Relaxed crystal structures

Sr2GeO4 (P21/c), relaxed in r2SCANh:
{"group": "P2_1/c", "cell": {"a": 5.833, "b": 7.203, "c": 11.073, "beta": 116.9}, "sites": [["Sr", "4e", 0.019, 0.0028, 0.3], ["Sr", "4e", 0.2992, 0.6538, 0.5708], ["Ge", "4e", 0.347, 0.217, 0.582], ["O", "4e", 0.1445, 0.1693, 0.1379], ["O", "4e", 0.2655, 0.1712, 0.9255], ["O", "4e", 0.2751, 0.5172, 0.0609], ["O", "4e", 0.3275, 0.7474, 0.3084]]}

Sr16Ge7O28(CO4) (P1), relaxed in r2SCANh:
{"group": "P1", "cell": {"a": 9.187, "b": 11.067, "c": 9.201, "alpha": 73.07, "beta": 102.33, "gamma": 73.4}, "sites": [["Sr", "1a", 0.5081, 0.7, 0.5109], ["Sr", "1a", 0.9844, 0.3162, 0.9768], ["Sr", "1a", 0.2276, 0.8162, 0.7256], ["Sr", "1a", 0.2646, 0.2082, 0.7536], ["Sr", "1a", 0.3344, 0.4318, 0.9673], ["Sr", "1a", 0.1929, 0.5755, 0.5266], ["Sr", "1a", 0.7452, 0.1165, 0.8965], ["Sr", "1a", 0.7206, 0.9348, 0.5648], ["Sr", "1a", 0.0062, 0.7124, 0.0042], ["Sr", "1a", 0.4892, 0.3121, 0.4807], ["Sr", "1a", 0.7377, 0.8099, 0.2295], ["Sr", "1a", 0.7571, 0.2151, 0.2492], ["Sr", "1a", 0.8178, 0.4409, 0.4783], ["Sr", "1a", 0.6653, 0.5759, -0.0028], ["Sr", "1a", 0.2709, 0.083, 0.4176], ["Sr", "1a", 0.2202, 0.9418, 0.0668], ["C", "1a", 0.5595, 0.4256, 0.7743], ["Ge", "1a", 0.9397, 0.593, 0.7103], ["Ge", "1a", 0.4664, 0.0922, 0.1779], ["Ge", "1a", 0.0222, 0.9333, 0.3002], ["Ge", "1a", 0.0645, 0.4318, 0.2752], ["Ge", "1a", 0.4362, 0.5937, 0.2074], ["Ge", "1a", 0.9644, 0.0948, 0.6757], ["Ge", "1a", 0.5283, 0.923, 0.8106], ["O", "1a", 0.9752, 0.8834, 0.1373], ["O", "1a", 0.5119, 0.15, 0.3347], ["O", "1a", 0.0984, 0.6489, 0.7514], ["O", "1a", 0.4494, 0.3603, 0.7436], ["O", "1a", 0.541, 0.079, 0.7036], ["O", "1a", 0.9504, 0.937, 0.7683], ["O", "1a", 0.0393, 0.4338, 0.7014], ["O", "1a", 0.4666, 0.558, 0.764], ["O", "1a", 0.8742, 0.9512, 0.3897], ["O", "1a", 0.6156, 0.0772, 0.0898], ["O", "1a", 0.3581, 0.5715, 0.3637], ["O", "1a", 0.152, 0.4486, 0.1249], ["O", "1a", 0.7883, 0.6971, 0.5282], ["O", "1a", 0.6688, 0.3522, 0.9329], ["O", "1a", 0.2085, 0.8226, 0.4433], ["O", "1a", 0.281, 0.2013, 0.0332], ["O", "1a", 0.4784, 0.8613, 0.6578], ["O", "1a", 0.0075, 0.1526, 0.8329], ["O", "1a", 0.5965, 0.6458, 0.2594], ["O", "1a", 0.903, 0.3782, 0.2271], ["O", "1a", 0.034, 0.0934, 0.2062], ["O", "1a", 0.4549, 0.935, 0.2793], ["O", "1a", 0.532, 0.4363, 0.1948], ["O", "1a", 0.975, 0.5872, 0.295], ["O", "1a", 0.3763, 0.9526, 0.8936], ["O", "1a", 0.1181, 0.0749, 0.5938], ["O", "1a", 0.8573, 0.5757, 0.8632], ["O", "1a", 0.6418, 0.4326, 0.6646], ["O", "1a", 0.2921, 0.7045, 0.0232], ["O", "1a", 0.21, 0.3195, 0.4603], ["O", "1a", 0.7097, 0.8083, 0.9539], ["O", "1a", 0.7823, 0.2098, 0.53]]}

Sr16Ge7WO32 (P1), relaxed in r2SCANh:
{"group": "P1", "cell": {"a": 9.362, "b": 11.419, "c": 9.196, "alpha": 72.48, "beta": 102.38, "gamma": 72.45}, "sites": [["Sr", "1a", 0.5081, 0.7, 0.5109], ["Sr", "1a", 0.9827, 0.2914, 0.9705], ["Sr", "1a", 0.2328, 0.7969, 0.7366], ["Sr", "1a", 0.28, 0.1913, 0.7779], ["Sr", "1a", 0.3145, 0.4243, 0.9885], ["Sr", "1a", 0.192, 0.5673, 0.5354], ["Sr", "1a", 0.7647, 0.0427, 0.9189], ["Sr", "1a", 0.727, 0.9207, 0.5666], ["Sr", "1a", 0.016, 0.6936, 0.0192], ["Sr", "1a", 0.4764, 0.2908, 0.463], ["Sr", "1a", 0.7389, 0.7909, 0.2433], ["Sr", "1a", 0.7803, 0.1974, 0.265], ["Sr", "1a", 0.8322, 0.4246, 0.4951], ["Sr", "1a", 0.6805, 0.5729, 0.0159], ["Sr", "1a", 0.2643, 0.0669, 0.4211], ["Sr", "1a", 0.2248, 0.9241, 0.0695], ["W", "1a", 0.5821, 0.4008, 0.7979], ["Ge", "1a", 0.9418, 0.5814, 0.7275], ["Ge", "1a", 0.4654, 0.076, 0.179], ["Ge", "1a", 0.0271, 0.9127, 0.308], ["Ge", "1a", 0.0691, 0.4111, 0.2927], ["Ge", "1a", 0.4463, 0.5755, 0.2254], ["Ge", "1a", 0.9631, 0.0824, 0.6731], ["Ge", "1a", 0.5233, 0.9116, 0.8069], ["O", "1a", 0.9879, 0.8514, 0.1554], ["O", "1a", 0.5351, 0.1339, 0.3252], ["O", "1a", 0.0948, 0.6408, 0.7632], ["O", "1a", 0.4085, 0.351, 0.7732], ["O", "1a", 0.5339, 0.0643, 0.6978], ["O", "1a", 0.9446, 0.932, 0.7785], ["O", "1a", 0.0427, 0.4291, 0.7135], ["O", "1a", 0.4425, 0.5768, 0.7542], ["O", "1a", 0.862, 0.9422, 0.3705], ["O", "1a", 0.5796, 0.0411, 0.0615], ["O", "1a", 0.3938, 0.541, 0.3999], ["O", "1a", 0.189, 0.4417, 0.1793], ["O", "1a", 0.7892, 0.6942, 0.5461], ["O", "1a", 0.7351, 0.2463, 0.9599], ["O", "1a", 0.2065, 0.7979, 0.458], ["O", "1a", 0.2749, 0.1955, 0.0536], ["O", "1a", 0.4841, 0.8495, 0.6565], ["O", "1a", 0.0359, 0.1364, 0.822], ["O", "1a", 0.6022, 0.6309, 0.2651], ["O", "1a", 0.9192, 0.3587, 0.2198], ["O", "1a", 0.0518, 0.0605, 0.2104], ["O", "1a", 0.45, 0.926, 0.2892], ["O", "1a", 0.5371, 0.4278, 0.1973], ["O", "1a", 0.9672, 0.5608, 0.3122], ["O", "1a", 0.3638, 0.9348, 0.877], ["O", "1a", 0.0829, 0.047, 0.5598], ["O", "1a", 0.8893, 0.5556, 0.9008], ["O", "1a", 0.7144, 0.4568, 0.701], ["O", "1a", 0.2909, 0.6927, 0.0481], ["O", "1a", 0.2036, 0.2879, 0.4802], ["O", "1a", 0.7092, 0.8051, 0.9555], ["O", "1a", 0.7773, 0.2066, 0.5392]]}

Sr16HfGe7O32 (P1), no spin, relaxed in r2SCANh:
{"group": "P1", "cell": {"a": 9.334, "b": 11.435, "c": 9.262, "alpha": 72.22, "beta": 101.88, "gamma": 71.74}, "sites": [["Sr", "1a", 0.5081, 0.7, 0.5109], ["Sr", "1a", 0.9732, 0.2877, 0.9713], ["Sr", "1a", 0.2309, 0.7867, 0.7483], ["Sr", "1a", 0.274, 0.1918, 0.7765], ["Sr", "1a", 0.3195, 0.4214, 0.9965], ["Sr", "1a", 0.1655, 0.5663, 0.5187], ["Sr", "1a", 0.7598, 0.0493, 0.9311], ["Sr", "1a", 0.7236, 0.9202, 0.5745], ["Sr", "1a", 0.0062, 0.6895, 0.0199], ["Sr", "1a", 0.4618, 0.2872, 0.4668], ["Sr", "1a", 0.7299, 0.79, 0.2451], ["Sr", "1a", 0.7789, 0.1891, 0.2798], ["Sr", "1a", 0.8308, 0.413, 0.4923], ["Sr", "1a", 0.6793, 0.5694, 0.0341], ["Sr", "1a", 0.2535, 0.0593, 0.4251], ["Sr", "1a", 0.2198, 0.9165, 0.0712], ["Hf", "1a", 0.5666, 0.4065, 0.7856], ["Ge", "1a", 0.9353, 0.575, 0.7287], ["Ge", "1a", 0.455, 0.0753, 0.1809], ["Ge", "1a", 0.024, 0.903, 0.3168], ["Ge", "1a", 0.0632, 0.4024, 0.2891], ["Ge", "1a", 0.4399, 0.5719, 0.2351], ["Ge", "1a", 0.9559, 0.0746, 0.6836], ["Ge", "1a", 0.5197, 0.9078, 0.8103], ["O", "1a", 0.9821, 0.8394, 0.1688], ["O", "1a", 0.5239, 0.129, 0.3295], ["O", "1a", 0.0899, 0.6309, 0.774], ["O", "1a", 0.3976, 0.3524, 0.7084], ["O", "1a", 0.5363, 0.0591, 0.7103], ["O", "1a", 0.9445, 0.9228, 0.795], ["O", "1a", 0.0365, 0.4263, 0.7058], ["O", "1a", 0.461, 0.5615, 0.8287], ["O", "1a", 0.8564, 0.9372, 0.3763], ["O", "1a", 0.5727, 0.0395, 0.0657], ["O", "1a", 0.3828, 0.5409, 0.4058], ["O", "1a", 0.1865, 0.4376, 0.1818], ["O", "1a", 0.7874, 0.6961, 0.5477], ["O", "1a", 0.7163, 0.2619, 0.9847], ["O", "1a", 0.2039, 0.7883, 0.4704], ["O", "1a", 0.2685, 0.2009, 0.0488], ["O", "1a", 0.4816, 0.8505, 0.656], ["O", "1a", 0.026, 0.1319, 0.8275], ["O", "1a", 0.5911, 0.6324, 0.2695], ["O", "1a", 0.918, 0.3475, 0.2181], ["O", "1a", 0.047, 0.05, 0.2131], ["O", "1a", 0.4364, 0.9254, 0.2852], ["O", "1a", 0.5386, 0.421, 0.2149], ["O", "1a", 0.9528, 0.554, 0.3029], ["O", "1a", 0.3559, 0.9322, 0.8759], ["O", "1a", 0.0691, 0.0419, 0.5632], ["O", "1a", 0.8756, 0.5447, 0.8974], ["O", "1a", 0.6984, 0.4553, 0.6669], ["O", "1a", 0.2832, 0.6864, 0.0569], ["O", "1a", 0.1911, 0.2775, 0.4773], ["O", "1a", 0.7029, 0.7973, 0.9625], ["O", "1a", 0.7645, 0.1951, 0.5551]]}

Sr16Ge7O28(PO4) (P1), relaxed in r2SCANh:
{"group": "P1", "cell": {"a": 9.267, "b": 11.116, "c": 9.283, "alpha": 73.32, "beta": 102.06, "gamma": 73.48}, "sites": [["Sr", "1a", 0.5081, 0.7, 0.5109], ["Sr", "1a", 0.996, 0.298, 0.9927], ["Sr", "1a", 0.2326, 0.8042, 0.7418], ["Sr", "1a", 0.262, 0.1958, 0.7614], ["Sr", "1a", 0.3267, 0.4247, 0.9845], ["Sr", "1a", 0.1784, 0.5708, 0.5212], ["Sr", "1a", 0.7727, 0.0654, 0.9267], ["Sr", "1a", 0.7265, 0.9243, 0.5761], ["Sr", "1a", 0.0102, 0.6978, 0.0148], ["Sr", "1a", 0.4926, 0.2957, 0.4877], ["Sr", "1a", 0.7404, 0.7996, 0.2447], ["Sr", "1a", 0.7639, 0.198, 0.2635], ["Sr", "1a", 0.8245, 0.4303, 0.482], ["Sr", "1a", 0.6819, 0.5706, 0.0266], ["Sr", "1a", 0.2744, 0.069, 0.4307], ["Sr", "1a", 0.227, 0.9278, 0.0769], ["P", "1a", 0.5686, 0.4153, 0.7856], ["Ge", "1a", 0.941, 0.5801, 0.7225], ["Ge", "1a", 0.4701, 0.0819, 0.1869], ["Ge", "1a", 0.0318, 0.9163, 0.318], ["Ge", "1a", 0.0673, 0.4152, 0.2864], ["Ge", "1a", 0.4386, 0.5808, 0.2206], ["Ge", "1a", 0.9663, 0.0845, 0.6865], ["Ge", "1a", 0.5309, 0.9142, 0.8187], ["O", "1a", 0.9875, 0.8607, 0.1594], ["O", "1a", 0.5141, 0.1365, 0.3463], ["O", "1a", 0.1021, 0.6336, 0.7651], ["O", "1a", 0.4366, 0.3585, 0.7463], ["O", "1a", 0.5437, 0.0713, 0.7175], ["O", "1a", 0.9505, 0.9272, 0.7809], ["O", "1a", 0.0378, 0.4229, 0.7078], ["O", "1a", 0.4839, 0.5543, 0.7944], ["O", "1a", 0.8793, 0.9384, 0.4007], ["O", "1a", 0.6237, 0.064, 0.1055], ["O", "1a", 0.3668, 0.5541, 0.3812], ["O", "1a", 0.1523, 0.4362, 0.1361], ["O", "1a", 0.792, 0.6858, 0.5416], ["O", "1a", 0.6935, 0.3213, 0.9482], ["O", "1a", 0.2139, 0.8061, 0.4635], ["O", "1a", 0.2894, 0.1924, 0.0401], ["O", "1a", 0.4853, 0.8547, 0.6638], ["O", "1a", 0.0107, 0.1376, 0.8473], ["O", "1a", 0.5987, 0.6344, 0.2683], ["O", "1a", 0.9077, 0.361, 0.2384], ["O", "1a", 0.0453, 0.0741, 0.2209], ["O", "1a", 0.4559, 0.9249, 0.2845], ["O", "1a", 0.5348, 0.4252, 0.2026], ["O", "1a", 0.9695, 0.5723, 0.2996], ["O", "1a", 0.3774, 0.9393, 0.8996], ["O", "1a", 0.121, 0.0623, 0.6068], ["O", "1a", 0.8617, 0.5575, 0.8775], ["O", "1a", 0.6479, 0.4323, 0.6562], ["O", "1a", 0.2917, 0.6899, 0.04], ["O", "1a", 0.2123, 0.3093, 0.4698], ["O", "1a", 0.714, 0.8078, 0.9637], ["O", "1a", 0.7868, 0.1985, 0.5406]]}

Sr16AlGe7O32 (P1), relaxed in r2SCANh:
{"group": "P1", "cell": {"a": 9.317, "b": 11.113, "c": 9.223, "alpha": 73.28, "beta": 102.21, "gamma": 73.49}, "sites": [["Sr", "1a", 0.5081, 0.7, 0.5109], ["Sr", "1a", 0.989, 0.2958, 0.9807], ["Sr", "1a", 0.2396, 0.793, 0.7376], ["Sr", "1a", 0.2603, 0.1954, 0.7514], ["Sr", "1a", 0.3202, 0.4221, 0.9686], ["Sr", "1a", 0.1853, 0.5636, 0.525], ["Sr", "1a", 0.7708, 0.0731, 0.9181], ["Sr", "1a", 0.7265, 0.9239, 0.5665], ["Sr", "1a", 0.0036, 0.6967, 0.0023], ["Sr", "1a", 0.4913, 0.286, 0.4847], ["Sr", "1a", 0.7398, 0.7944, 0.2331], ["Sr", "1a", 0.7589, 0.1965, 0.2452], ["Sr", "1a", 0.8246, 0.4234, 0.463], ["Sr", "1a", 0.672, 0.5637, 0.0055], ["Sr", "1a", 0.2705, 0.0652, 0.4181], ["Sr", "1a", 0.2224, 0.9265, 0.0653], ["Al", "1a", 0.5502, 0.4139, 0.7751], ["Ge", "1a", 0.9335, 0.5785, 0.7079], ["Ge", "1a", 0.4672, 0.075, 0.1777], ["Ge", "1a", 0.029, 0.9135, 0.3074], ["Ge", "1a", 0.0652, 0.4127, 0.2747], ["Ge", "1a", 0.4437, 0.5744, 0.2159], ["Ge", "1a", 0.9676, 0.0767, 0.6762], ["Ge", "1a", 0.5313, 0.9125, 0.8101], ["O", "1a", 0.9829, 0.8583, 0.1487], ["O", "1a", 0.5134, 0.1304, 0.3364], ["O", "1a", 0.0915, 0.6329, 0.7546], ["O", "1a", 0.3987, 0.3552, 0.7312], ["O", "1a", 0.5492, 0.0672, 0.7131], ["O", "1a", 0.9529, 0.9208, 0.7754], ["O", "1a", 0.0252, 0.4218, 0.693], ["O", "1a", 0.4587, 0.572, 0.7838], ["O", "1a", 0.8778, 0.936, 0.3895], ["O", "1a", 0.618, 0.0562, 0.0945], ["O", "1a", 0.3868, 0.5454, 0.3897], ["O", "1a", 0.1445, 0.437, 0.1204], ["O", "1a", 0.7866, 0.6897, 0.5283], ["O", "1a", 0.7117, 0.3071, 0.9432], ["O", "1a", 0.2112, 0.8039, 0.4505], ["O", "1a", 0.2846, 0.1847, 0.0356], ["O", "1a", 0.484, 0.8592, 0.6499], ["O", "1a", 0.0114, 0.1349, 0.8328], ["O", "1a", 0.6019, 0.6291, 0.251], ["O", "1a", 0.905, 0.3599, 0.2292], ["O", "1a", 0.0433, 0.07, 0.2089], ["O", "1a", 0.4526, 0.9187, 0.2751], ["O", "1a", 0.5292, 0.4194, 0.1955], ["O", "1a", 0.9771, 0.5671, 0.2965], ["O", "1a", 0.3793, 0.9331, 0.8917], ["O", "1a", 0.1196, 0.0536, 0.5952], ["O", "1a", 0.8514, 0.5571, 0.8601], ["O", "1a", 0.6277, 0.436, 0.6088], ["O", "1a", 0.286, 0.687, 0.0459], ["O", "1a", 0.211, 0.2974, 0.4533], ["O", "1a", 0.7113, 0.799, 0.9528], ["O", "1a", 0.7867, 0.1879, 0.5312]]}

Sr16Ge7VO32 (P1), relaxed in r2SCANh:
{"group": "P1", "cell": {"a": 9.287, "b": 11.048, "c": 9.285, "alpha": 73.36, "beta": 101.97, "gamma": 73.58}, "sites": [["Sr", "1a", 0.5081, 0.7, 0.5109], ["Sr", "1a", 0.9932, 0.3002, 0.9901], ["Sr", "1a", 0.239, 0.8005, 0.7434], ["Sr", "1a", 0.2587, 0.2008, 0.757], ["Sr", "1a", 0.3205, 0.4311, 0.9767], ["Sr", "1a", 0.1755, 0.5726, 0.5218], ["Sr", "1a", 0.774, 0.0719, 0.9278], ["Sr", "1a", 0.7267, 0.9302, 0.5726], ["Sr", "1a", 0.0066, 0.7012, 0.0104], ["Sr", "1a", 0.4917, 0.3002, 0.4887], ["Sr", "1a", 0.7391, 0.8007, 0.2419], ["Sr", "1a", 0.761, 0.2, 0.2577], ["Sr", "1a", 0.8233, 0.429, 0.4748], ["Sr", "1a", 0.6779, 0.5697, 0.0247], ["Sr", "1a", 0.2742, 0.0703, 0.4284], ["Sr", "1a", 0.2264, 0.93, 0.0727], ["V", "1a", 0.564, 0.4183, 0.7821], ["Ge", "1a", 0.934, 0.5827, 0.7171], ["Ge", "1a", 0.4679, 0.0825, 0.185], ["Ge", "1a", 0.033, 0.9182, 0.3157], ["Ge", "1a", 0.0647, 0.4182, 0.2823], ["Ge", "1a", 0.4347, 0.5829, 0.2181], ["Ge", "1a", 0.9676, 0.0822, 0.685], ["Ge", "1a", 0.5322, 0.9185, 0.8154], ["O", "1a", 0.9881, 0.8625, 0.1577], ["O", "1a", 0.5118, 0.1378, 0.3434], ["O", "1a", 0.092, 0.6385, 0.7617], ["O", "1a", 0.4007, 0.3666, 0.7328], ["O", "1a", 0.5472, 0.0757, 0.7192], ["O", "1a", 0.9525, 0.9253, 0.7821], ["O", "1a", 0.0294, 0.426, 0.7018], ["O", "1a", 0.4648, 0.5738, 0.8042], ["O", "1a", 0.8798, 0.9389, 0.3963], ["O", "1a", 0.6212, 0.0627, 0.1044], ["O", "1a", 0.3553, 0.5622, 0.3723], ["O", "1a", 0.1439, 0.4399, 0.1281], ["O", "1a", 0.7889, 0.692, 0.5369], ["O", "1a", 0.7166, 0.3101, 0.9648], ["O", "1a", 0.2131, 0.809, 0.461], ["O", "1a", 0.2881, 0.1918, 0.0396], ["O", "1a", 0.4886, 0.8622, 0.6575], ["O", "1a", 0.0117, 0.1384, 0.8428], ["O", "1a", 0.5935, 0.638, 0.2621], ["O", "1a", 0.9065, 0.3623, 0.2395], ["O", "1a", 0.0494, 0.0746, 0.2195], ["O", "1a", 0.453, 0.9252, 0.2811], ["O", "1a", 0.5301, 0.4258, 0.2031], ["O", "1a", 0.9684, 0.5751, 0.2971], ["O", "1a", 0.379, 0.9393, 0.8959], ["O", "1a", 0.1209, 0.0616, 0.6047], ["O", "1a", 0.8521, 0.562, 0.8694], ["O", "1a", 0.6455, 0.4328, 0.6276], ["O", "1a", 0.2883, 0.6924, 0.039], ["O", "1a", 0.2101, 0.3084, 0.4617], ["O", "1a", 0.7122, 0.8093, 0.9605], ["O", "1a", 0.7877, 0.1902, 0.5393]]}

Sr16Ge7RuO32 (P1), relaxed in r2SCANh:
{"group": "P1", "cell": {"a": 9.189, "b": 11.158, "c": 9.319, "alpha": 73.48, "beta": 102.14, "gamma": 73.33}, "sites": [["Sr", "1a", 0.5081, 0.7, 0.5109], ["Sr", "1a", 1.0051, 0.2858, 1.0118], ["Sr", "1a", 0.2326, 0.7983, 0.7487], ["Sr", "1a", 0.2763, 0.1958, 0.7714], ["Sr", "1a", 0.3202, 0.4255, 0.9732], ["Sr", "1a", 0.191, 0.5589, 0.5421], ["Sr", "1a", 0.7721, 0.0696, 0.9343], ["Sr", "1a", 0.7431, 0.9146, 0.5915], ["Sr", "1a", 0.0224, 0.6989, 0.0343], ["Sr", "1a", 0.5004, 0.2957, 0.506], ["Sr", "1a", 0.7433, 0.7931, 0.25], ["Sr", "1a", 0.7669, 0.1934, 0.2732], ["Sr", "1a", 0.834, 0.4258, 0.48], ["Sr", "1a", 0.6747, 0.568, 0.0322], ["Sr", "1a", 0.2863, 0.0666, 0.4441], ["Sr", "1a", 0.2318, 0.9268, 0.0801], ["Ru", "1a", 0.599, 0.4253, 0.7959], ["Ge", "1a", 0.9206, 0.5702, 0.7266], ["Ge", "1a", 0.4775, 0.0747, 0.1997], ["Ge", "1a", 0.0393, 0.9122, 0.3281], ["Ge", "1a", 0.068, 0.4158, 0.2877], ["Ge", "1a", 0.4366, 0.5756, 0.2224], ["Ge", "1a", 0.9762, 0.0822, 0.6975], ["Ge", "1a", 0.5385, 0.9076, 0.824], ["O", "1a", 0.9897, 0.8633, 0.1661], ["O", "1a", 0.5245, 0.1284, 0.3581], ["O", "1a", 0.0559, 0.6416, 0.7921], ["O", "1a", 0.4216, 0.3564, 0.7505], ["O", "1a", 0.5528, 0.0632, 0.727], ["O", "1a", 0.9613, 0.927, 0.7947], ["O", "1a", 0.0458, 0.4238, 0.7111], ["O", "1a", 0.4446, 0.5726, 0.8049], ["O", "1a", 0.8876, 0.935, 0.4119], ["O", "1a", 0.6309, 0.0477, 0.1187], ["O", "1a", 0.3423, 0.556, 0.3642], ["O", "1a", 0.1294, 0.4423, 0.1217], ["O", "1a", 0.79, 0.6849, 0.5408], ["O", "1a", 0.7302, 0.2845, 0.9828], ["O", "1a", 0.2163, 0.7949, 0.4746], ["O", "1a", 0.298, 0.1866, 0.0525], ["O", "1a", 0.4915, 0.8521, 0.6675], ["O", "1a", 0.0209, 0.1375, 0.8546], ["O", "1a", 0.5954, 0.6311, 0.2714], ["O", "1a", 0.9072, 0.3604, 0.2478], ["O", "1a", 0.0625, 0.0652, 0.2389], ["O", "1a", 0.457, 0.9208, 0.2923], ["O", "1a", 0.5324, 0.4225, 0.2016], ["O", "1a", 0.9743, 0.5699, 0.3079], ["O", "1a", 0.3893, 0.9323, 0.91], ["O", "1a", 0.1314, 0.0577, 0.618], ["O", "1a", 0.8044, 0.5217, 0.8438], ["O", "1a", 0.6373, 0.44, 0.6091], ["O", "1a", 0.2966, 0.6911, 0.0411], ["O", "1a", 0.216, 0.3048, 0.4661], ["O", "1a", 0.7223, 0.7931, 0.9651], ["O", "1a", 0.796, 0.1922, 0.5509]]}

Sr16Ge7RuO32 (P1), relaxed in r2SCANh:
{"group": "P1", "cell": {"a": 9.362, "b": 11.43, "c": 9.134, "alpha": 72.51, "beta": 102.06, "gamma": 71.79}, "sites": [["Sr", "1a", 0.5081, 0.7, 0.5109], ["Sr", "1a", 0.9726, 0.2972, 0.9658], ["Sr", "1a", 0.2258, 0.7996, 0.7363], ["Sr", "1a", 0.2738, 0.1948, 0.775], ["Sr", "1a", 0.3183, 0.4217, 0.9789], ["Sr", "1a", 0.1854, 0.5698, 0.5304], ["Sr", "1a", 0.7568, 0.0546, 0.9187], ["Sr", "1a", 0.7229, 0.9209, 0.5697], ["Sr", "1a", 0.0127, 0.6945, 0.0183], ["Sr", "1a", 0.465, 0.2916, 0.4605], ["Sr", "1a", 0.7354, 0.7913, 0.241], ["Sr", "1a", 0.779, 0.1978, 0.2721], ["Sr", "1a", 0.8325, 0.4251, 0.4945], ["Sr", "1a", 0.6733, 0.5744, 0.0069], ["Sr", "1a", 0.2555, 0.0666, 0.4179], ["Sr", "1a", 0.2189, 0.9264, 0.069], ["Ru", "1a", 0.5734, 0.407, 0.78], ["Ge", "1a", 0.9391, 0.5826, 0.7261], ["Ge", "1a", 0.4602, 0.0767, 0.1789], ["Ge", "1a", 0.0204, 0.9136, 0.3073], ["Ge", "1a", 0.0659, 0.4117, 0.2861], ["Ge", "1a", 0.4458, 0.5751, 0.2248], ["Ge", "1a", 0.9546, 0.0852, 0.6739], ["Ge", "1a", 0.5185, 0.9126, 0.8075], ["O", "1a", 0.9792, 0.8527, 0.1546], ["O", "1a", 0.5308, 0.134, 0.3252], ["O", "1a", 0.09, 0.6438, 0.761], ["O", "1a", 0.3976, 0.3542, 0.7521], ["O", "1a", 0.5323, 0.0635, 0.699], ["O", "1a", 0.9408, 0.9338, 0.7822], ["O", "1a", 0.044, 0.4312, 0.7109], ["O", "1a", 0.4404, 0.5735, 0.7666], ["O", "1a", 0.8571, 0.9424, 0.3732], ["O", "1a", 0.5742, 0.0423, 0.0594], ["O", "1a", 0.3984, 0.5377, 0.4045], ["O", "1a", 0.1911, 0.4408, 0.1772], ["O", "1a", 0.786, 0.6965, 0.5439], ["O", "1a", 0.7192, 0.2647, 0.9661], ["O", "1a", 0.2041, 0.8007, 0.4553], ["O", "1a", 0.2686, 0.1961, 0.0533], ["O", "1a", 0.4782, 0.849, 0.6577], ["O", "1a", 0.0281, 0.1403, 0.8208], ["O", "1a", 0.6007, 0.6305, 0.2638], ["O", "1a", 0.9144, 0.3616, 0.2141], ["O", "1a", 0.0389, 0.0634, 0.2049], ["O", "1a", 0.4453, 0.9265, 0.2889], ["O", "1a", 0.5354, 0.43, 0.189], ["O", "1a", 0.9668, 0.5615, 0.3089], ["O", "1a", 0.3553, 0.9394, 0.8734], ["O", "1a", 0.0683, 0.0514, 0.5531], ["O", "1a", 0.8875, 0.5574, 0.9009], ["O", "1a", 0.7239, 0.4585, 0.7033], ["O", "1a", 0.2871, 0.6958, 0.0504], ["O", "1a", 0.196, 0.2843, 0.4749], ["O", "1a", 0.7038, 0.8024, 0.9558], ["O", "1a", 0.7656, 0.21, 0.5452]]}

Sr16SnGe7O32 (P1), relaxed in r2SCANh:
{"group": "P1", "cell": {"a": 9.303, "b": 11.095, "c": 9.322, "alpha": 73.56, "beta": 101.98, "gamma": 73.55}, "sites": [["Sr", "1a", 0.5081, 0.7, 0.5109], ["Sr", "1a", 1.0003, 0.2882, 1.0026], ["Sr", "1a", 0.2401, 0.7932, 0.7524], ["Sr", "1a", 0.2596, 0.1951, 0.7642], ["Sr", "1a", 0.3182, 0.4284, 0.9829], ["Sr", "1a", 0.1709, 0.5652, 0.5267], ["Sr", "1a", 0.782, 0.053, 0.941], ["Sr", "1a", 0.7319, 0.9237, 0.581], ["Sr", "1a", 0.0109, 0.6939, 0.0196], ["Sr", "1a", 0.492, 0.2948, 0.4923], ["Sr", "1a", 0.7412, 0.7951, 0.2515], ["Sr", "1a", 0.7652, 0.1903, 0.268], ["Sr", "1a", 0.8256, 0.4218, 0.4776], ["Sr", "1a", 0.6821, 0.5719, 0.0389], ["Sr", "1a", 0.2781, 0.0642, 0.4381], ["Sr", "1a", 0.2306, 0.9221, 0.0795], ["Sn", "1a", 0.5746, 0.4106, 0.7939], ["Ge", "1a", 0.9303, 0.574, 0.7249], ["Ge", "1a", 0.4703, 0.0762, 0.1925], ["Ge", "1a", 0.0395, 0.9083, 0.327], ["Ge", "1a", 0.0643, 0.411, 0.287], ["Ge", "1a", 0.4339, 0.5763, 0.2257], ["Ge", "1a", 0.9709, 0.0756, 0.694], ["Ge", "1a", 0.5339, 0.9141, 0.8202], ["O", "1a", 0.9941, 0.8511, 0.1707], ["O", "1a", 0.5155, 0.1311, 0.3507], ["O", "1a", 0.0855, 0.6316, 0.7759], ["O", "1a", 0.3886, 0.363, 0.7412], ["O", "1a", 0.5475, 0.0716, 0.7268], ["O", "1a", 0.9563, 0.9191, 0.791], ["O", "1a", 0.0278, 0.4213, 0.7037], ["O", "1a", 0.4692, 0.5754, 0.8263], ["O", "1a", 0.8841, 0.9326, 0.4041], ["O", "1a", 0.6248, 0.0508, 0.1148], ["O", "1a", 0.348, 0.5548, 0.3743], ["O", "1a", 0.1411, 0.4346, 0.1321], ["O", "1a", 0.7908, 0.6887, 0.5446], ["O", "1a", 0.7359, 0.2758, 0.982], ["O", "1a", 0.2157, 0.7965, 0.4745], ["O", "1a", 0.2925, 0.1865, 0.0471], ["O", "1a", 0.4932, 0.859, 0.6617], ["O", "1a", 0.0181, 0.1297, 0.8521], ["O", "1a", 0.589, 0.6361, 0.2674], ["O", "1a", 0.9082, 0.3534, 0.2445], ["O", "1a", 0.061, 0.0612, 0.2322], ["O", "1a", 0.4529, 0.9207, 0.2876], ["O", "1a", 0.5327, 0.4198, 0.2119], ["O", "1a", 0.9635, 0.5679, 0.299], ["O", "1a", 0.3817, 0.931, 0.9015], ["O", "1a", 0.1224, 0.0549, 0.6116], ["O", "1a", 0.8438, 0.5455, 0.8729], ["O", "1a", 0.6425, 0.4437, 0.6117], ["O", "1a", 0.2885, 0.6856, 0.0468], ["O", "1a", 0.2096, 0.3034, 0.4657], ["O", "1a", 0.7153, 0.807, 0.9651], ["O", "1a", 0.7903, 0.1829, 0.5503]]}
